Relaxed surfaces of Ta2Cr2C3 (R-3m)

Miller indices refer to the conventional cell with roughly a = 3.0 Å, c = 27.9 Å. A slab's termination, or an adsorbate's site, needn't be the most stable one. Unless it was free, the lattice is the bulk crystal's, which may come from another functional.

A (10-17) slab (12 C, 8 Cr and 8 Ta atoms), relaxed in RPBE:
28
Lattice="3.0833 0 0 -1.5416 11.4002 0 0 0 22.1128" pbc="T T F"
C 1.542 2.602 7.585
C 1.542 5.812 7.682
C 0 10.823 7.661
Ta 0 1.029 7.768
Ta 0 4.182 7.801
Cr 1.542 9.606 7.921
Cr 0 7.059 8.044
Cr 0 11.05 9.828
C 0 0.905 9.888
Ta 1.542 2.484 9.942
C 0 4.085 9.886
Ta 1.542 5.708 9.994
C 0 7.326 9.962
Cr 1.542 8.582 10.177
Cr 0 1.085 11.936
Ta 0 3.96 12.118
C 1.542 2.341 12.151
C 1.542 5.583 12.227
Ta 0 7.184 12.171
C 1.542 8.763 12.225
Cr 0 10.017 12.285
Cr 1.542 2.609 14.069
Cr 0 0.061 14.192
Ta 1.542 5.485 14.312
Ta 1.542 8.638 14.345
C 0 3.855 14.431
C 0 7.066 14.528
C 0 10.245 14.451

A (10-17) slab with O added as an adsorbate (24 C, 16 Cr, 1 O and 16 Ta atoms, net moment 1.3 μB), relaxed in RPBE with the first 28 atoms held:
57
Lattice="6.1666 0 0 -1.5416 11.4002 0 0 0 22.1128" pbc="T T F"
C 1.542 2.602 6.335
C 4.625 2.602 6.335
C 1.542 5.812 6.432
C 4.625 5.812 6.432
C 0 10.823 6.411
C 3.083 10.823 6.411
Ta 0 1.029 6.518
Ta 3.083 1.029 6.518
Ta 0 4.182 6.551
Ta 3.083 4.182 6.551
Cr 1.542 9.606 6.671
Cr 4.625 9.606 6.671
Cr 0 7.059 6.794
Cr 3.083 7.059 6.794
C 0 0.905 8.638
C 3.083 0.905 8.638
C 0 4.085 8.636
C 3.083 4.085 8.636
Cr 0 11.05 8.578
Cr 3.083 11.05 8.578
Ta 1.542 2.484 8.692
Ta 4.625 2.484 8.692
Ta 1.542 5.708 8.744
Ta 4.625 5.708 8.744
C 0 7.326 8.712
C 3.083 7.326 8.712
Cr 1.542 8.582 8.927
Cr 4.625 8.582 8.927
Cr -0.018 1.076 10.677
Cr 3.1 1.074 10.678
C 1.542 2.342 10.926
C 4.624 2.339 10.899
Ta 0.001 3.951 10.867
Ta 3.082 3.954 10.867
Ta 0.002 7.186 10.922
Ta 3.082 7.185 10.916
C 1.542 5.581 10.973
C 4.626 5.582 10.969
C 1.546 8.767 10.969
C 4.622 8.768 10.967
Cr 0.002 10.013 11.038
Cr 3.084 10.019 11.049
Cr 4.625 2.649 12.806
Cr 1.541 2.626 12.868
Cr 0.091 0.077 13.031
Cr 2.998 0.076 13.032
Ta 1.54 5.481 13.058
Ta 4.628 5.494 13.052
Ta 1.555 8.633 13.088
Ta 4.614 8.637 13.086
C 0.001 3.869 13.168
C 3.082 3.867 13.163
C 0.002 10.113 13.181
C 3.085 10.289 13.195
C 0 7.059 13.259
C 3.085 7.058 13.289
O 1.544 1.119 13.92

A (10-17) slab with O added as an adsorbate (24 C, 16 Cr, 1 O and 16 Ta atoms, net moment 0.8 μB), relaxed in RPBE with the first 28 atoms held:
57
Lattice="6.1666 0 0 -1.5416 11.4002 0 0 0 22.1128" pbc="T T F"
C 1.542 2.602 6.335
C 4.625 2.602 6.335
C 1.542 5.812 6.432
C 4.625 5.812 6.432
C 0 10.823 6.411
C 3.083 10.823 6.411
Ta 0 1.029 6.518
Ta 3.083 1.029 6.518
Ta 0 4.182 6.551
Ta 3.083 4.182 6.551
Cr 1.542 9.606 6.671
Cr 4.625 9.606 6.671
Cr 0 7.059 6.794
Cr 3.083 7.059 6.794
C 0 0.905 8.638
C 3.083 0.905 8.638
C 0 4.085 8.636
C 3.083 4.085 8.636
Cr 0 11.05 8.578
Cr 3.083 11.05 8.578
Ta 1.542 2.484 8.692
Ta 4.625 2.484 8.692
Ta 1.542 5.708 8.744
Ta 4.625 5.708 8.744
C 0 7.326 8.712
C 3.083 7.326 8.712
Cr 1.542 8.582 8.927
Cr 4.625 8.582 8.927
Cr 0 1.071 10.651
Cr 3.084 1.093 10.693
C 1.537 2.33 10.926
C 4.63 2.33 10.927
Ta 3.084 3.938 10.882
Ta 0 3.956 10.869
Ta 0.001 7.185 10.918
Ta 3.083 7.188 10.909
C 1.545 5.578 10.969
C 4.622 5.578 10.971
C 1.54 8.767 10.962
C 4.627 8.761 10.967
Cr -0.004 10.019 11.03
Cr 3.088 10.018 11.027
Cr 3.084 0.022 12.901
Cr 1.479 2.603 12.886
Cr 4.689 2.605 12.888
Cr -0.001 0.038 12.992
C 0.001 3.994 13.139
Ta 1.547 5.5 13.051
Ta 4.622 5.502 13.053
Ta 1.542 8.635 13.083
Ta 4.626 8.64 13.088
C 3.084 3.819 13.18
C -0.015 10.235 13.183
C 3.099 10.233 13.18
C 0.002 7.073 13.262
C 3.083 7.07 13.283
O 0.003 1.589 13.886
